Relaxed structures: amorphous Ta93Lu7 oxide

A learned potential made each cell by melting and quenching, and DFT then relaxed it at 0 K.

A cell of the glass, with its volume free (Lu2O73Ta28), relaxed in r2SCAN+rVV10:
103
Lattice="11.1884 0 0 0 11.1884 0 0 0 11.1884" pbc="T T T"
O 6.612 4.927 0.005
Ta 7.628 8.183 0.116
Ta 3.838 0.192 0.327
Ta 7.959 3.516 0.318
Ta 5.003 5.804 0.278
O 2.847 6.501 0.289
O 7.724 9.914 0.728
O 6.026 7.398 0.818
O 8.587 1.637 1.007
O 10.318 10.629 1.026
O 0.995 4.768 1.165
Ta 0.786 9.781 1.216
O 9.575 4.094 1.33
O 3.076 1.521 1.454
O 8.779 7.354 1.509
O 2.58 8.823 1.596
O 4.885 10.716 1.739
Ta 8.696 0.035 1.901
O 4.583 5.246 2.006
O 7.116 3.692 2.165
O 0.455 2.433 2.548
Ta 10.975 4.242 2.516
O 0.258 8.414 2.519
O 1.401 10.978 2.632
O 6.945 0.021 3.025
Ta 2.068 1.511 3.114
Ta 9.665 7.792 3.127
O 2.849 3.346 3.239
O 2.067 6.124 3.16
O 9.05 9.521 3.169
O 10.7 6.009 3.376
Ta 2.358 8.035 3.356
O 9.233 0.924 3.597
Ta 3.509 4.992 3.626
Ta 5.01 10.556 3.648
O 7.244 6.302 3.689
Ta 7.246 4.272 3.89
O 4.137 7.061 3.879
O 3.579 9.408 3.95
O 3.745 0.778 4.026
O 9.074 4.379 4.121
O 6.111 8.919 4.372
O 5.38 4.807 4.481
O 0.185 3.961 4.593
Ta 5.854 7.126 4.649
Ta 7.682 0.779 4.664
O 7.066 2.488 4.68
O 1.309 8.309 4.874
O 9.372 7.303 4.992
O 1.533 1.673 5.091
O 5.85 0.068 5.295
Ta 10.16 5.569 5.452
O 3.213 4.882 5.564
Ta 0.248 2.745 6.077
O 4.529 2.714 6.072
O 7.19 4.489 6.175
O 0.62 5.923 6.209
O 8.257 0.013 6.309
Lu 3.332 0.941 6.386
O 5.581 6.551 6.422
Ta 5.17 4.313 6.547
O 2.313 10.245 6.482
O 9.825 3.898 6.644
O 10.492 1.257 6.767
O 2.817 7.132 6.808
Ta 1.613 8.612 6.812
Ta 2.267 5.38 7.245
Lu 6.383 10.259 7.182
O 1.415 3.536 7.263
O 9.282 6.107 7.338
O 7.557 8.324 7.314
O 11.005 8.287 7.361
O 4.915 8.819 7.534
O 5.075 0.753 7.756
Ta 8.164 4.418 7.923
O 3.988 4.929 7.948
Ta 9.182 0.602 8.041
O 8.131 2.303 8.036
Ta 9.25 8.014 8.11
O 2.045 1.097 8.24
O 6.076 3.494 8.184
Ta 5.791 7.411 8.353
O 9.452 9.959 8.356
O 7.006 5.862 8.524
O 2.231 8.559 8.71
O 7.353 0.159 8.857
Ta 6.199 1.728 8.956
O 1.627 5.614 9.133
O 10.461 1.1 9.449
Ta 1.104 1.275 9.748
O 6.621 8.503 9.695
O 8.702 4.114 9.796
O 4.499 6.969 9.759
O 9.052 7.689 9.944
O 4.67 1.184 10.244
O 1.406 2.998 10.337
Ta 2.758 8.179 10.416
O 3.88 9.642 10.63
O 6.809 2.305 10.669
O 3.868 4.286 10.74
Ta 2.086 4.781 10.767
O 0.926 8.623 10.898
O 1.774 0.01 11.048

A cell of the glass, with its volume free (Lu2O73Ta28), relaxed in r2SCAN+rVV10:
103
Lattice="11.1609 0 0 0 11.1609 0 0 0 11.1609" pbc="T T T"
O 5.749 5.593 0.036
O 7.738 2.781 0.147
O 2.744 3.478 0.051
O 9.708 8.175 0.482
Ta 10.976 6.773 0.575
O 10.342 2.734 0.677
Ta 2.508 8.331 0.726
O 5.114 3.042 0.936
Ta 0.903 3.359 0.915
O 1.296 1.436 0.956
O 7.446 7.389 1.131
O 4.138 7.52 1.264
O 5.675 11.113 1.345
Ta 6.78 3.322 1.657
Ta 5.642 6.521 1.745
O 2.406 9.855 1.662
O 1.293 7.204 1.75
O 9.931 5.937 1.99
O 7.272 5.068 2.2
O 10.157 0.161 2.497
Lu 1.074 11.157 2.63
O 0.929 3.924 2.667
Ta 8.489 6.875 2.802
O 4.793 5.311 2.87
O 6.879 2.027 2.968
O 9.401 8.449 3.064
O 7.589 10.492 3.117
Ta 5.927 0.229 3.258
O 6.375 7.544 3.272
O 4.98 9.764 3.593
Ta 9.319 10.301 3.79
O 4.409 1.186 4.05
O 1.787 1.48 3.957
O 3.047 3.967 4.241
O 3.615 7.213 4.241
Ta 1.19 3.338 4.471
O 8.323 6.137 4.516
O 0.147 10.014 4.482
O 10.553 2.685 4.692
Ta 5.001 8.276 4.743
Ta 4.194 5.293 4.786
O 2.754 10.226 5.048
O 9.081 0.533 5.183
O 5.747 4.263 5.309
O 8.677 9.096 5.34
O 6.42 0.103 5.379
Ta 3.12 0.928 5.413
O 0.691 4.93 5.37
O 5.793 6.699 5.595
O 8.399 3.868 5.892
Ta 7.212 5.369 5.896
Ta 9.295 2.183 6.008
O 1.187 7.707 5.968
Ta 1.164 9.62 6.038
O 2.126 2.54 6.16
O 3.117 5.656 6.34
O 4.612 8.898 6.509
O 1.528 0.335 6.77
O 4.449 0.989 6.812
Ta 1.245 5.998 6.843
O 8.235 6.968 7.054
Ta 8.814 8.803 7.112
Ta 6.243 0.303 7.187
O 10.653 9.565 7.178
O 7.614 1.741 7.346
O 10.556 2.085 7.358
O 10.554 6.147 7.582
O 7.412 9.93 7.597
O 1.174 4.082 7.808
O 6.844 5.127 7.803
Ta 1.275 1.986 7.935
O 2.156 9.174 7.87
Ta 3.959 8.815 8.408
Ta 9.01 5.81 8.644
O 4.799 7.094 8.629
O 5.065 10.331 8.64
O 1.871 6.26 8.716
O 2.969 2.505 8.82
O 8.823 3.923 8.821
O 0.798 0.468 9.146
O 9.29 8.542 9.128
Ta 5.702 5.588 9.306
Lu 0.283 9.448 9.286
O 6.64 0.826 9.379
Ta 7.838 2.374 9.404
O 3.921 4.762 9.408
O 5.959 3.385 9.487
Ta 1.996 4.52 9.483
O 7.464 6.719 9.626
O 9.299 1.258 9.751
O 0.673 2.832 9.807
O 9.953 5.986 10.211
O 3.333 8.987 10.228
Ta 4.294 2.676 10.319
O 4.361 0.871 10.536
O 6.018 8.764 10.519
O 1.001 7.939 10.595
Ta 10.954 1.102 10.723
Ta 8.031 8.422 10.686
Ta 5.909 10.655 10.658
O 7.83 10.297 10.964
O 0.958 5.133 11.11
O 10.973 10.485 11.148

A cell of the glass, with its volume free (Lu2O73Ta28), relaxed in r2SCAN+rVV10:
103
Lattice="11.2611 0 0 0 11.2611 0 0 0 11.2611" pbc="T T T"
O 6.871 5.682 0.046
O 6.201 8.007 0.213
Ta 4.124 2.969 0.578
O 8.55 8.765 0.554
O 1.48 0.842 0.685
O 3.292 6.922 0.686
Ta 6.799 9.887 0.833
Ta 8.532 4.771 0.979
Ta 5.14 6.476 0.992
O 2.7 9.449 0.986
O 7.939 3.014 1.222
O 4.815 4.624 1.276
O 0.049 8.757 1.315
O 5.559 2.005 1.424
Ta 9.965 10.282 1.613
O 8.163 11.075 1.589
Ta 1.642 7.898 1.706
O 2.872 2.574 1.87
O 5.35 10.472 1.87
O 10.039 4.551 2.009
O 1.156 6.025 2.195
O 7.919 6.162 2.236
O 10.94 0.394 2.431
Ta 1.298 1.54 2.488
Ta 6.923 2.307 2.703
O 6.95 8.838 2.813
O 5.134 6.58 2.896
O 9.493 9.228 3.126
O 0.78 3.26 3.18
O 6.373 3.958 3.302
Ta 0.071 5.052 3.39
Ta 8.508 7.61 3.372
O 1.851 8.276 3.445
O 2.365 0.47 3.517
O 8.71 1.998 3.484
O 10.178 6.752 3.682
O 6.184 0.874 3.782
Ta 6.021 10.265 3.806
Ta 5.186 5.188 4.312
O 4.356 9.909 4.577
O 9.988 4.184 4.906
O 7.726 7.486 5.029
O 11.12 1.717 5.117
O 0.698 5.7 5.11
Ta 9.163 2.359 5.246
O 4.62 3.545 5.165
O 7.241 10.12 5.234
O 3.714 5.967 5.329
Lu 0.629 8.036 5.283
Ta 2.859 10.913 5.297
O 1.267 10.127 5.435
O 6.414 5.439 5.626
O 7.342 2.801 5.68
O 10.053 9.124 5.719
O 2.683 1.495 5.898
O 8.975 0.672 6.097
Ta 1.009 2.048 6.505
Ta 8.764 10.082 6.492
Ta 10.655 5.068 6.634
Ta 5.792 3.325 6.674
O 2.516 8.014 6.687
O 8.848 5.842 6.794
O 0.95 3.846 6.898
Ta 7.31 6.955 6.881
Ta 3.692 6.593 7.113
O 11.214 6.913 7.089
O 5.394 7.379 7.058
O 3.331 10.461 7.131
O 9.711 3.126 7.182
O 7.76 8.688 7.413
O 5.195 1.808 7.475
O 0.648 0.895 7.895
O 5.045 4.823 7.853
O 7.235 3.886 8.014
O 9.611 10.537 8.249
O 2.535 5.491 8.281
Ta 2.613 9.298 8.447
O 0.789 8.665 8.616
O 10.634 5.187 8.672
O 7.635 1.451 8.897
Ta 8.807 2.815 8.881
O 7.215 6.537 8.937
Ta 11.044 7.027 9.034
O 3.428 7.692 9.022
Ta 10.842 0.066 9.346
Lu 5.547 0.927 9.408
O 9.433 7.953 9.35
Ta 6.277 4.753 9.501
O 10.237 1.823 9.716
O 3.888 10.224 9.687
O 1.496 10.649 9.717
Ta 2.785 5.85 10.107
O 5.513 3.153 10.186
O 8.262 4.072 10.219
O 4.758 5.865 10.223
O 1.07 6.7 10.475
O 6.565 10.64 10.46
Ta 8.088 7.357 10.583
O 3.867 1.256 10.83
O 2.803 4.121 10.782
O 10.337 10.667 11.015
Ta 2.756 10.937 11.126
O 9.421 6.186 11.152

A cell of the glass, with its volume free (Lu2O73Ta28), relaxed in r2SCAN+rVV10:
103
Lattice="11.3036 0 0 0 11.3036 0 0 0 11.3036" pbc="T T T"
O 3.035 3.174 0.051
O 5.556 4.536 0.159
O 5.4 7.416 0.538
Ta 1.085 6.701 0.603
Ta 4.826 2.843 0.8
O 8.746 4.321 0.78
O 3.905 9.49 0.807
O 7.993 1.388 0.924
O 4.486 0.912 1.131
O 0.475 4.831 1.075
O 1.21 2.028 1.161
O 2.743 5.643 1.382
O 10.692 7.213 1.402
Ta 3.855 7.368 1.535
O 6.314 10.243 1.531
Ta 1.937 3.802 1.698
O 1.976 7.939 1.788
Ta 8.279 3.005 1.967
O 6.281 2.804 2.077
Ta 4.377 10.648 2.191
O 8.915 9.45 2.28
O 3.854 3.493 2.378
O 9.834 2.267 2.722
O 0.077 9.78 2.719
Ta 10.286 8.144 2.95
O 4.719 6.2 3.027
O 4.401 8.627 3.116
Ta 7.418 10.149 3.06
O 2.745 11.132 3.108
O 8.729 6.921 3.176
O 1.36 3.488 3.461
O 7.708 3.96 3.628
O 10.14 4.674 3.582
Lu 5.461 4.181 3.708
Ta 1.051 10.864 3.827
O 5.46 11.015 3.844
Ta 10.9 3.021 4.15
O 0.152 7.015 4.071
O 6.89 8.654 4.06
O 7.813 0.252 4.276
O 0.25 1.129 4.335
Ta 5.478 7.435 4.326
Ta 8.645 5.565 4.383
O 6.703 5.98 4.736
O 9.64 8.798 4.811
O 5.245 2.227 5.028
O 4.218 4.59 5.432
O 1.103 9.923 5.4
Ta 6.238 0.592 5.489
O 9.578 2.701 5.495
O 0.433 4.236 5.747
O 2.097 7.286 5.745
Ta 0.467 6.223 5.769
O 9.723 6.036 5.877
O 4.944 7.723 6.081
O 7.553 1.449 6.465
O 6.121 10.262 6.545
Ta 4.354 3.169 6.558
Ta 9.618 8.796 6.656
O 3.42 9.965 6.653
O 9.675 10.724 6.671
Ta 9.485 1.285 6.833
Ta 1.907 8.875 6.832
O 11.283 7.815 6.864
O 0.005 1.876 7.176
O 2.617 2.965 7.211
O 8.094 7.89 7.164
O 4.983 1.207 7.322
Ta 4.984 9.063 7.489
O 1.442 5.523 7.618
Ta 0.766 3.565 7.674
O 5.62 3.795 7.757
O 3.15 7.897 8.137
O 0.948 9.714 8.273
O 10.398 4.105 8.492
O 8.959 1.326 8.595
O 6.172 8.348 8.77
O 9.728 8.829 8.79
O 4.633 10.232 9.116
Ta 5.053 0.799 9.153
O 3.967 5.119 9.248
O 6.746 6.059 9.243
Ta 2.596 6.347 9.195
Ta 8.094 7.544 9.212
O 1.167 2.954 9.475
O 7.722 3.674 9.594
Ta 5.852 4.51 9.574
O 3.294 1.012 9.814
Ta 11.148 9.755 9.837
O 6.781 0.225 9.941
O 9.227 6.138 9.862
Ta 9.383 4.216 10.124
O 0.996 5.892 10.104
O 5.399 2.451 10.168
O 0.775 0.073 10.386
Ta 8.611 0.939 10.469
Ta 1.722 1.669 10.658
O 9.901 2.395 10.685
O 7.845 8.498 10.722
O 9.596 10.724 10.681
O 2.955 7.245 10.832
O 0.501 8.421 10.813
Lu 5.838 9.238 10.839

A cell of the glass, with its volume free (Lu2O73Ta28), relaxed in r2SCAN+rVV10:
103
Lattice="11.1814 0 0 0 11.1814 0 0 0 11.1814" pbc="T T T"
O 8.31 9.612 0.037
O 4.817 4.586 0.052
Ta 0.769 6.496 0.055
O 10.854 7.962 0.171
O 7.989 1.868 0.343
Lu 5.987 9.538 0.349
O 2.172 2.325 0.452
O 10.705 5.091 0.453
O 2.917 8.743 0.458
Ta 8.882 7.964 0.83
O 10.058 0.154 0.926
O 7.045 7.727 1.19
O 3.805 0.02 1.316
Ta 6.312 1.74 1.294
O 1.467 11.006 1.401
O 6.575 0.024 1.715
O 4.431 2.403 1.664
O 1.307 6.692 1.871
Ta 2.579 1.433 2.033
Ta 2.913 9.582 2.063
O 4.921 9.045 2.24
O 9.865 9.064 2.34
O 9.188 6.739 2.41
Ta 10.992 10.737 2.445
O 1.023 9.09 2.632
O 7.06 2.632 2.812
O 2.377 3.327 2.886
Ta 11.107 7.43 3.098
O 0.851 1.257 3.156
O 6.174 6.502 3.39
O 9.591 0.945 3.505
O 0.027 5.495 3.524
O 3.036 11.099 3.612
O 3.217 8.246 3.743
Ta 5.251 8.129 3.881
Ta 1.458 4.418 4.054
Ta 7.987 6.593 4.092
Ta 8.03 1.889 4.24
O 8.496 4.837 4.238
O 7.073 8.52 4.524
O 10.972 10.441 4.549
O 9.583 7.688 4.612
O 2.594 5.666 4.794
O 0.777 7.847 4.834
O 7.247 0.378 4.893
Ta 11.103 1.4 4.949
O 9.557 2.765 5.083
O 5.094 9.905 5.071
O 4.606 1.631 5.222
O 0.919 3.033 5.187
Ta 3.612 0.029 5.387
O 4.585 7.28 5.547
O 7.072 3.109 5.588
Ta 2.623 7.524 5.627
Ta 10.374 9.062 5.834
O 1.785 0.621 5.862
O 10.466 5.05 5.999
O 7.578 6.094 6.081
Ta 6.874 9.946 6.092
Ta 8.71 4.375 6.248
O 2.694 9.368 6.21
O 8.781 9.874 6.281
Ta 5.244 3.055 6.423
O 5.269 4.917 6.571
O 10.506 0.99 6.662
O 3.3 3.215 6.891
O 1.627 6.65 7.05
O 6.597 8.397 7.149
O 10.199 7.623 7.204
O 0.284 9.793 7.188
Ta 5.807 6.653 7.301
O 3.721 0.125 7.466
O 8.834 2.844 7.494
Ta 11.038 6.049 7.546
O 6.258 11.039 7.46
Ta 1.824 10.684 7.731
O 0.482 3.515 7.882
O 5.722 2.322 7.996
O 9.186 5.178 8.149
O 4.159 7.408 8.087
Ta 10.314 2.05 8.299
Ta 2.234 2.865 8.344
O 1.143 1.144 8.572
O 6.443 6.024 8.854
Ta 5.241 0.529 9.007
O 2.196 9.459 9.056
O 9.647 0.468 9.21
O 3.575 1.757 9.346
O 0.012 5.95 9.419
O 2.645 4.053 9.697
Ta 3.52 8.167 9.748
O 4.561 10.132 9.799
O 10.073 3.031 9.936
O 6.89 11.173 9.962
Ta 9.416 4.82 10.172
O 2.381 6.731 10.203
O 8.676 6.728 10.591
O 5.146 7.747 10.597
O 5.486 1.875 10.651
Ta 8.668 0.298 10.775
Ta 3.887 3.036 10.935
O 7.814 4.355 10.898
Lu 6.425 6.011 10.988

A cell of the glass, with its volume free (Lu2O73Ta28), relaxed in r2SCAN+rVV10:
103
Lattice="11.4977 0 0 0 11.4977 0 0 0 11.4977" pbc="T T T"
Ta 5.208 4.134 0.117
Ta 7.47 1.934 0.318
O 0.382 2.652 0.437
O 10.294 10.846 0.548
Ta 9.767 8.889 0.567
O 2.367 1.547 0.8
O 3.243 7.33 0.91
O 10.153 4.79 1.009
O 5.662 2.294 1.114
O 3.685 3.93 1.292
O 5.645 5.655 1.384
O 0.147 8.836 1.468
Ta 4.111 0.809 1.558
Ta 1.33 7.409 1.584
O 9.499 7.33 1.674
O 5.712 8.596 1.766
O 8.486 9.903 1.828
O 8.264 1.072 1.852
O 3.16 10.766 1.923
Ta 4.624 7.003 2.099
O 5.745 0.007 2.232
Ta 9.912 0.171 2.174
Ta 1.07 2.078 2.277
O 0.655 0.076 2.509
Ta 6.718 9.967 2.471
O 10.563 1.975 2.614
O 1.549 3.838 2.625
O 0.317 6.274 2.629
Ta 9.892 5.781 2.726
O 3.215 1.883 3.033
O 2.275 8.406 3.041
O 8.088 5.048 3.087
Ta 3.415 4.035 3.232
O 3.386 5.893 3.151
Ta 1.871 10.211 3.36
O 5.411 3.949 3.769
O 9.73 10.884 3.864
O 10.537 4.325 3.978
O 5.287 7.351 3.966
O 8.337 2.691 4.225
O 6.783 9.927 4.28
O 0.785 2.114 4.351
O 9.516 6.879 4.387
Ta 7.092 4.217 4.491
O 3.079 10.822 4.554
Ta 10.154 2.653 4.683
O 0.502 9.977 4.755
O 2.851 3.831 5.056
O 7.158 5.918 5.558
Ta 10.451 10.564 5.666
Ta 1.962 2.324 5.833
Ta 5.606 7.487 5.751
O 10.619 0.949 5.908
Ta 8.901 7.103 6.114
O 5.777 0.489 6.213
O 6.787 3.226 6.181
O 7.347 8.331 6.208
O 4.97 9.247 6.159
O 8.551 10.834 6.22
Ta 6.772 10.403 6.261
O 9.853 3.332 6.402
O 10.074 8.648 6.374
O 1.731 0.576 6.642
O 3.79 1.97 6.578
O 4.401 6.411 6.638
Lu 3.69 11.132 6.572
O 0.776 2.998 7.047
O 9.705 5.714 7.033
Ta 5.454 2.529 7.27
O 11.042 10.522 7.688
Ta 10.808 4.322 7.801
O 0.893 5.298 7.753
O 4.995 4.218 8.015
Lu 0.121 1.084 8.052
O 6.582 10.228 8.173
O 8.757 7.696 8.325
O 0.344 7.751 8.544
Ta 10.254 8.93 8.535
Ta 4.689 6.049 8.599
O 6.051 7.377 8.573
O 5.857 1.467 8.714
O 3.927 10.857 8.657
O 10.623 2.837 9.064
O 2.924 6.546 9.084
O 8.817 10.011 9.225
O 1.7 1.527 9.444
Ta 1.062 6.285 9.448
Ta 7.334 8.759 9.441
O 10.585 5.287 9.617
Ta 5.368 11.261 9.715
O 1.253 4.305 10.331
O 3.992 3.149 10.371
O 5.073 5.567 10.364
O 10.646 8.726 10.427
O 5.91 9.581 10.466
O 7.085 0.544 10.746
Ta 2.208 2.694 10.721
O 6.961 3.672 11.049
Ta 10.616 3.791 10.995
O 8.153 8.295 11.078
O 4.381 0.402 11.197
O 9.237 2.553 11.245
O 0.933 6.776 11.299
